Relaxed structures from a DFT study of the coincidence interface of Cu(111) with bcc Ta(110)

They can include metastable forms and reference structures, such as a clean host or a free molecule. Learned potentials proposed many of the starting structures, and made any amorphous part.

A periodic cell (Cu99Ta40), relaxed in r2SCAN with the first 24 atoms held:
139
Lattice="7.5846 4.379 0 -2.5282 8.7579 0 0.9129 1.7468 23.9855" pbc="T T T"
Cu 1.357 2.702 1.039
Cu 0.472 9.446 1.037
Cu 0.195 0.514 1.053
Cu 4.181 2.884 1.053
Cu 2.641 4.868 1.127
Cu 5.308 5.077 1.136
Cu -0.829 7.261 1.115
Cu 4.114 11.455 1.12
Cu 3.991 7.097 1.224
Cu 2.902 9.242 1.241
Cu 5.376 9.407 1.217
Cu 6.476 7.274 1.272
Cu 0.199 5.022 1.435
Cu 1.569 7.097 1.421
Ta 0.338 3.872 22.85
Ta 3.619 4.77 22.804
Ta 6.896 5.652 22.817
Ta -0.975 8.268 22.839
Ta 0.043 10.903 22.799
Ta 3.338 11.817 22.835
Ta 1.357 6.507 22.911
Ta 4.634 7.392 22.852
Ta 2.33 9.189 22.9
Ta 5.619 10.016 22.885
Cu 2.829 2.1 3.124
Cu 0.27 2.053 3.208
Cu 6.612 4.249 3.187
Cu 4.085 4.254 3.192
Cu -0.945 8.686 3.161
Cu 2.832 10.826 3.203
Cu 5.38 10.855 3.238
Cu 1.542 4.217 3.292
Cu 2.83 6.387 3.34
Cu 5.335 6.427 3.298
Cu 4.104 8.611 3.296
Cu 1.561 8.663 3.288
Cu -1.004 4.25 3.385
Cu 0.271 6.473 3.387
Cu 1.594 1.362 5.251
Cu 2.854 3.525 5.277
Cu 5.385 3.537 5.268
Cu 4.109 5.695 5.335
Cu 6.645 5.718 5.303
Cu 0.307 7.94 5.334
Cu 2.828 7.9 5.33
Cu 1.581 10.121 5.279
Cu 4.107 10.107 5.291
Cu 5.388 12.312 5.267
Cu 0.308 3.518 5.351
Cu -0.972 5.727 5.376
Cu 1.56 5.702 5.363
Cu 5.348 7.891 5.369
Cu 0.346 0.623 7.339
Cu 4.131 2.807 7.335
Cu 2.856 9.367 7.341
Cu 4.138 11.567 7.328
Cu 1.602 2.799 7.357
Cu 0.312 4.989 7.419
Cu 2.851 4.963 7.356
Cu 5.398 4.989 7.361
Cu -0.924 7.2 7.379
Cu 1.581 7.173 7.385
Cu 4.107 7.158 7.38
Cu 6.64 7.182 7.396
Cu 0.332 9.392 7.352
Cu 5.374 9.367 7.391
Cu 0.341 2.086 9.405
Cu 1.598 4.249 9.427
Cu 4.145 4.26 9.401
Cu 2.861 6.382 9.386
Cu 5.391 6.454 9.448
Cu 4.131 8.612 9.399
Cu -0.917 8.658 9.434
Cu 1.582 8.651 9.394
Cu 0.362 10.834 9.432
Cu 2.871 10.816 9.363
Cu 5.441 10.855 9.396
Cu 4.157 13.019 9.393
Cu 0.349 6.452 9.485
Cu 6.643 8.652 9.488
Cu 2.795 7.792 11.303
Cu 4.209 10.145 11.313
Cu 2.885 3.565 11.45
Cu 6.695 5.728 11.442
Cu 2.897 12.249 11.38
Cu 0.378 3.555 11.494
Cu 1.63 5.698 11.547
Cu 4.167 5.733 11.526
Cu 0.325 7.92 11.527
Cu -0.941 10.148 11.456
Cu 5.406 12.292 11.52
Cu -0.889 5.733 11.603
Cu 5.445 7.906 11.588
Cu 1.668 10.039 11.558
Cu 3.734 8.79 13.086
Cu 5.54 4.81 13.405
Cu 1.582 11.68 13.417
Cu 0.055 9.454 13.511
Cu 1.75 2.904 13.62
Cu 6.956 7.101 13.57
Cu 1.608 7.228 13.646
Cu 4.035 11.29 13.607
Cu 5.314 13.636 13.614
Cu 0.56 4.992 13.658
Cu 3.061 5.125 13.711
Cu -0.909 7.252 13.682
Cu 5.786 9.419 13.891
Cu 4.634 6.953 13.962
Cu 2.154 9.571 14.299
Ta 0.923 1.708 15.935
Ta 5.237 5.206 15.938
Ta 5.027 12.191 15.942
Ta 1.95 4.348 15.981
Ta -0.3 6.037 15.999
Ta 2.935 6.995 15.986
Ta 6.263 7.814 16.018
Ta 0.585 8.651 16.043
Ta 4.056 9.578 16.012
Ta 1.669 11.386 16.012
Ta 3.603 4.762 18.24
Ta 6.884 5.644 18.236
Ta 0.046 10.889 18.246
Ta 3.359 11.775 18.242
Ta 0.319 3.892 18.278
Ta 1.327 6.522 18.289
Ta 4.599 7.39 18.284
Ta -0.972 8.253 18.286
Ta 2.338 9.15 18.285
Ta 5.626 10.009 18.302
Ta 0.949 1.706 20.539
Ta 1.962 4.339 20.548
Ta 5.237 5.215 20.538
Ta 1.702 11.336 20.547
Ta -0.311 6.077 20.614
Ta 2.963 6.97 20.593
Ta 6.249 7.835 20.585
Ta 0.7 8.706 20.592
Ta 3.972 9.594 20.607
Ta 4.99 12.215 20.558

A periodic cell (Cu99Ta40), relaxed in r2SCAN with the first 24 atoms held:
139
Lattice="7.5846 4.379 0 -2.5282 8.7579 0 0.9129 1.7468 23.9855" pbc="T T T"
Cu 1.357 2.702 1.039
Cu 0.472 9.446 1.037
Cu 0.195 0.514 1.053
Cu 4.181 2.884 1.053
Cu 2.641 4.868 1.127
Cu 5.308 5.077 1.136
Cu -0.829 7.261 1.115
Cu 4.114 11.455 1.12
Cu 3.991 7.097 1.224
Cu 2.902 9.242 1.241
Cu 5.376 9.407 1.217
Cu 6.476 7.274 1.272
Cu 0.199 5.022 1.435
Cu 1.569 7.097 1.421
Ta 0.338 3.872 22.85
Ta 3.619 4.77 22.804
Ta 6.896 5.652 22.817
Ta -0.975 8.268 22.839
Ta 0.043 10.903 22.799
Ta 3.338 11.817 22.835
Ta 1.357 6.507 22.911
Ta 4.634 7.392 22.852
Ta 2.33 9.189 22.9
Ta 5.619 10.016 22.885
Cu 2.844 2.127 3.124
Cu 0.284 2.079 3.207
Cu 4.098 4.28 3.194
Cu 6.626 4.273 3.186
Cu -0.93 8.711 3.157
Cu 2.845 10.85 3.206
Cu 5.394 10.877 3.235
Cu 1.557 4.246 3.299
Cu 5.344 6.451 3.301
Cu 4.114 8.634 3.302
Cu 1.572 8.684 3.294
Cu -0.995 4.272 3.39
Cu 2.84 6.417 3.35
Cu 0.284 6.495 3.392
Cu 1.626 1.411 5.245
Cu 2.886 3.579 5.287
Cu 5.413 3.584 5.269
Cu 4.129 5.747 5.346
Cu 6.671 5.765 5.295
Cu 2.847 7.948 5.348
Cu 0.327 7.981 5.346
Cu 1.608 10.168 5.284
Cu 4.132 10.15 5.294
Cu 5.415 12.354 5.261
Cu 0.334 3.564 5.353
Cu -0.948 5.769 5.381
Cu 1.584 5.751 5.379
Cu 5.367 7.935 5.381
Cu 0.393 0.691 7.314
Cu 4.182 2.874 7.344
Cu 4.178 11.625 7.331
Cu 1.653 2.874 7.354
Cu 2.888 5.046 7.386
Cu 0.351 5.05 7.426
Cu 5.435 5.061 7.352
Cu 1.611 7.238 7.414
Cu 4.133 7.228 7.409
Cu 6.679 7.243 7.395
Cu -0.899 7.252 7.397
Cu 2.897 9.434 7.36
Cu 5.415 9.432 7.397
Cu 0.378 9.456 7.357
Cu 4.21 13.103 9.35
Cu 0.418 2.168 9.382
Cu 1.652 4.359 9.45
Cu 4.192 4.355 9.394
Cu 5.437 6.545 9.446
Cu -0.866 8.743 9.408
Cu 1.662 8.724 9.422
Cu 4.216 8.724 9.419
Cu 0.42 10.926 9.425
Cu 2.942 10.89 9.403
Cu 5.456 10.907 9.45
Cu 0.387 6.523 9.505
Cu 2.891 6.501 9.467
Cu 6.702 8.725 9.483
Cu 2.959 12.383 11.349
Cu 6.782 5.805 11.371
Cu 3.061 8.016 11.378
Cu 0.432 3.624 11.464
Cu 2.933 3.701 11.451
Cu 4.205 5.855 11.508
Cu 0.366 8.056 11.46
Cu -0.837 10.243 11.477
Cu 1.694 10.179 11.508
Cu 4.221 10.181 11.539
Cu 5.477 12.381 11.455
Cu -0.865 5.848 11.587
Cu 5.534 8.026 11.632
Cu 1.657 5.863 11.762
Cu 1.85 7.982 13.294
Cu 5.571 5.073 13.351
Cu 1.7 11.847 13.396
Cu 4.197 11.771 13.495
Cu 5.549 13.766 13.517
Cu 1.733 3.063 13.576
Cu 0.016 4.707 13.593
Cu 6.82 6.975 13.568
Cu -0.745 7.381 13.698
Cu 0.36 9.784 13.663
Cu 3.21 5.185 13.752
Cu 4.339 7.429 13.781
Cu 5.381 9.679 13.818
Cu 2.931 9.845 13.752
Cu 1.288 6.27 14.444
Ta 0.978 1.675 15.893
Ta 5.207 5.143 15.893
Ta 1.618 11.227 15.899
Ta 5 12.204 15.92
Ta 1.925 4.275 16.001
Ta 6.178 7.767 15.951
Ta 0.676 8.548 15.956
Ta -0.511 5.969 16.117
Ta 3.055 6.931 16.089
Ta 3.972 9.565 16.062
Ta 3.595 4.718 18.234
Ta 6.879 5.604 18.2
Ta 0.042 10.854 18.208
Ta 3.32 11.743 18.219
Ta 0.287 3.847 18.252
Ta 1.308 6.475 18.315
Ta 4.614 7.352 18.315
Ta -0.973 8.234 18.253
Ta 2.308 9.104 18.282
Ta 5.574 9.989 18.354
Ta 0.948 1.686 20.515
Ta 5.235 5.187 20.531
Ta 1.687 11.323 20.527
Ta 1.952 4.322 20.554
Ta -0.321 6.064 20.627
Ta 2.956 6.949 20.606
Ta 6.251 7.809 20.584
Ta 0.688 8.692 20.585
Ta 3.959 9.582 20.61
Ta 4.983 12.208 20.562

A slab (Cu98Ta40), relaxed in r2SCAN with the first 24 atoms held:
138
Lattice="7.5846 4.379 0 -2.5282 8.7579 0 0 0 34.8713" pbc="T T F"
Ta 2.571 2.145 13.407
Ta 3.619 4.77 13.412
Ta 6.896 5.652 13.425
Ta -0.975 8.268 13.446
Ta 3.338 11.817 13.443
Ta 0.338 3.872 13.458
Ta 1.357 6.507 13.519
Ta 4.634 7.392 13.46
Ta 2.33 9.189 13.508
Ta 5.619 10.016 13.493
Cu 1.108 2.26 15.646
Cu 3.913 2.434 15.63
Cu 2.27 4.449 15.632
Cu 5.094 4.63 15.646
Cu 7.555 4.444 15.713
Cu 3.554 6.615 15.72
Cu 6.22 6.824 15.729
Cu 0.084 9.008 15.708
Cu -1.295 6.775 15.811
Cu 4.904 8.844 15.818
Cu 3.815 10.988 15.835
Cu -0.196 4.642 15.865
Cu 1.112 6.769 16.029
Cu 2.482 8.844 16.014
Ta 0.952 1.712 6.612
Ta 4.234 2.576 6.618
Ta 1.96 4.341 6.619
Ta 5.245 5.207 6.615
Ta -0.32 6.086 6.63
Ta 2.974 6.968 6.629
Ta 6.254 7.839 6.623
Ta 0.695 8.708 6.628
Ta 3.989 9.591 6.63
Ta 5 12.218 6.621
Ta 2.593 2.144 8.825
Ta 0.312 3.901 8.84
Ta 3.602 4.773 8.827
Ta 6.891 5.65 8.826
Ta 4.612 7.401 8.848
Ta -0.943 8.272 8.846
Ta 3.355 11.777 8.836
Ta 1.327 6.526 8.859
Ta 2.342 9.15 8.856
Ta 5.626 10.026 8.859
Ta 0.956 1.707 11.144
Ta 5.24 5.212 11.147
Ta 4.231 2.579 11.151
Ta 1.962 4.342 11.154
Ta -0.311 6.075 11.209
Ta 2.966 6.973 11.191
Ta 6.252 7.835 11.178
Ta 0.702 8.704 11.19
Ta 3.981 9.599 11.201
Ta 5.002 12.218 11.168
Cu 3.73 3.843 17.734
Cu -0.073 1.613 17.793
Cu 2.482 1.669 17.77
Cu 1.173 3.797 17.814
Cu 6.26 3.813 17.813
Cu 4.986 5.999 17.801
Cu -1.305 8.217 17.847
Cu 2.447 5.963 17.9
Cu 6.236 8.171 17.904
Cu 2.461 10.406 17.898
Cu 5.004 10.357 17.907
Cu -0.102 5.993 17.987
Cu 3.732 8.138 17.951
Cu 1.175 8.216 17.993
Cu 1.217 0.912 19.887
Cu -0.05 3.078 19.918
Cu 2.484 3.101 19.871
Cu 4.998 3.106 19.904
Cu 3.746 5.272 19.906
Cu 6.273 5.279 19.891
Cu 4.995 11.849 19.915
Cu -1.343 5.254 19.987
Cu 1.202 5.258 19.959
Cu 2.457 7.447 19.982
Cu 4.999 7.443 19.96
Cu -0.082 7.465 19.988
Cu 3.72 9.648 19.956
Cu 1.194 9.678 19.955
Cu -0.042 0.17 21.971
Cu 1.228 2.359 21.968
Cu 3.746 2.367 21.984
Cu -0.053 4.534 22.013
Cu 2.487 4.541 21.985
Cu 5.017 4.55 21.976
Cu -1.33 6.728 22.018
Cu 1.203 6.724 22.025
Cu 3.74 6.722 22.01
Cu 6.279 6.729 21.992
Cu -0.056 8.929 22.005
Cu 2.467 8.921 22.016
Cu 4.992 8.911 22.022
Cu 3.738 11.116 21.99
Cu -0.04 1.623 24.046
Cu 6.277 3.815 24.046
Cu 2.483 1.627 24.052
Cu 1.221 3.808 24.056
Cu 3.751 3.815 24.051
Cu -0.056 5.995 24.075
Cu 2.479 5.994 24.067
Cu 5.013 5.999 24.058
Cu -1.316 8.191 24.061
Cu 1.209 8.188 24.072
Cu 3.736 8.183 24.073
Cu 6.27 8.185 24.069
Cu 2.478 10.382 24.059
Cu 4.999 10.376 24.07
Cu 1.227 0.888 26.112
Cu -0.038 3.074 26.115
Cu 2.493 3.078 26.113
Cu 5.019 3.077 26.112
Cu -1.31 5.262 26.126
Cu 1.221 5.262 26.122
Cu 3.754 5.265 26.118
Cu 6.285 5.266 26.111
Cu -0.045 7.453 26.126
Cu 2.483 7.451 26.126
Cu 5.014 7.452 26.123
Cu 1.223 9.645 26.119
Cu 3.747 9.642 26.123
Cu 5.015 11.833 26.117
Cu -0.037 0.155 28.154
Cu 1.227 2.344 28.154
Cu 3.754 2.344 28.156
Cu -0.041 4.531 28.163
Cu 2.49 4.533 28.159
Cu 5.02 4.533 28.155
Cu -1.305 6.721 28.165
Cu 1.222 6.72 28.167
Cu 3.752 6.721 28.164
Cu 6.282 6.721 28.157
Cu -0.04 8.912 28.161
Cu 2.487 8.911 28.165
Cu 5.015 8.909 28.165
Cu 3.753 11.102 28.159

A slab (Cu98Ta40), relaxed in r2SCAN with the first 24 atoms held:
138
Lattice="7.5846 4.379 0 -2.5282 8.7579 0 0 0 35.2793" pbc="T T F"
Ta 2.571 2.145 15.914
Ta 3.619 4.77 15.92
Ta 6.896 5.652 15.932
Ta 0.338 3.872 15.965
Ta 1.357 6.507 16.026
Ta 4.634 7.392 15.968
Ta -0.975 8.268 15.954
Ta 2.33 9.189 16.016
Ta 5.619 10.016 16
Ta 3.338 11.817 15.951
Cu 3.913 2.434 18.138
Cu 2.27 4.449 18.14
Cu 1.108 2.26 18.154
Cu 7.555 4.444 18.221
Cu 5.094 4.63 18.154
Cu 3.554 6.615 18.228
Cu 6.22 6.824 18.237
Cu 0.084 9.008 18.216
Cu -1.295 6.775 18.318
Cu 4.904 8.844 18.325
Cu 3.815 10.988 18.342
Cu -0.196 4.642 18.373
Cu 1.112 6.769 18.536
Cu 2.482 8.844 18.522
Cu 4.07 2.812 6.293
Cu 5.415 4.971 6.29
Cu 6.781 7.085 6.647
Cu 0.173 9.457 6.655
Cu 0.195 0.543 6.839
Cu 1.705 2.865 6.836
Cu 0.363 4.867 6.883
Cu -0.999 7.295 6.88
Cu 3.099 5.053 6.958
Cu 1.457 7.039 7.024
Cu 4.375 7.272 7.024
Cu 2.582 9.269 7.03
Cu 5.492 9.502 7.015
Cu 3.857 11.491 6.961
Ta 4.2 2.581 8.861
Ta 5.284 5.205 8.859
Ta 6.262 7.844 9.037
Ta 0.695 8.704 9.045
Ta 0.95 1.709 9.08
Ta 1.91 4.362 9.119
Ta -0.319 6.086 9.093
Ta 2.971 6.968 9.149
Ta 3.991 9.586 9.15
Ta 5.045 12.195 9.124
Ta 2.606 2.149 11.294
Ta 3.625 4.771 11.292
Ta 6.878 5.644 11.298
Ta 3.332 11.779 11.305
Ta 0.31 3.89 11.361
Ta 1.332 6.52 11.399
Ta 4.62 7.399 11.365
Ta -0.941 8.282 11.367
Ta 2.335 9.153 11.375
Ta 5.621 10.032 11.399
Ta 0.955 1.706 13.64
Ta 4.23 2.585 13.625
Ta 5.244 5.208 13.622
Ta 1.967 4.336 13.655
Ta -0.31 6.078 13.715
Ta 2.971 6.966 13.708
Ta 6.253 7.832 13.672
Ta 0.704 8.712 13.685
Ta 3.976 9.602 13.718
Ta 4.996 12.221 13.67
Cu 3.729 3.847 20.241
Cu -0.074 1.617 20.3
Cu 2.481 1.673 20.276
Cu 1.171 3.8 20.321
Cu 6.259 3.816 20.319
Cu 4.985 6.003 20.309
Cu 2.445 5.967 20.409
Cu -1.306 8.221 20.354
Cu 6.234 8.175 20.412
Cu 2.459 10.409 20.405
Cu 5.003 10.36 20.415
Cu -0.104 5.997 20.495
Cu 3.73 8.141 20.46
Cu 1.173 8.219 20.5
Cu 1.216 0.918 22.393
Cu -0.052 3.083 22.425
Cu 2.483 3.107 22.378
Cu 4.997 3.111 22.41
Cu 3.744 5.278 22.414
Cu 6.271 5.284 22.397
Cu 4.993 11.854 22.422
Cu -1.345 5.26 22.495
Cu 1.199 5.262 22.468
Cu 4.997 7.448 22.469
Cu -0.084 7.471 22.495
Cu 2.455 7.452 22.491
Cu 1.192 9.684 22.461
Cu 3.718 9.653 22.463
Cu -0.049 0.178 24.476
Cu 1.22 2.368 24.474
Cu 3.739 2.376 24.49
Cu -0.061 4.542 24.521
Cu 2.479 4.55 24.492
Cu 5.009 4.559 24.482
Cu -1.337 6.737 24.525
Cu 1.195 6.732 24.533
Cu 3.732 6.732 24.519
Cu 6.271 6.738 24.499
Cu -0.063 8.937 24.512
Cu 2.459 8.929 24.523
Cu 4.984 8.92 24.529
Cu 3.731 11.124 24.496
Cu -0.044 1.629 26.546
Cu 6.272 3.821 26.547
Cu 2.48 1.634 26.553
Cu 1.217 3.815 26.557
Cu 3.747 3.823 26.552
Cu -0.061 6.001 26.579
Cu 2.473 6.001 26.571
Cu 5.009 6.006 26.56
Cu -1.32 8.198 26.563
Cu 1.204 8.195 26.576
Cu 3.731 8.19 26.577
Cu 6.264 8.192 26.571
Cu 2.473 10.389 26.561
Cu 4.994 10.383 26.573
Cu 1.214 0.9 28.597
Cu -0.051 3.085 28.599
Cu 2.48 3.089 28.597
Cu 5.006 3.09 28.597
Cu -1.322 5.274 28.615
Cu 1.209 5.272 28.608
Cu 3.743 5.276 28.603
Cu 6.272 5.277 28.594
Cu -0.057 7.465 28.613
Cu 2.47 7.463 28.614
Cu 5.002 7.464 28.61
Cu 1.21 9.657 28.605
Cu 3.734 9.655 28.611
Cu 5.002 11.846 28.603
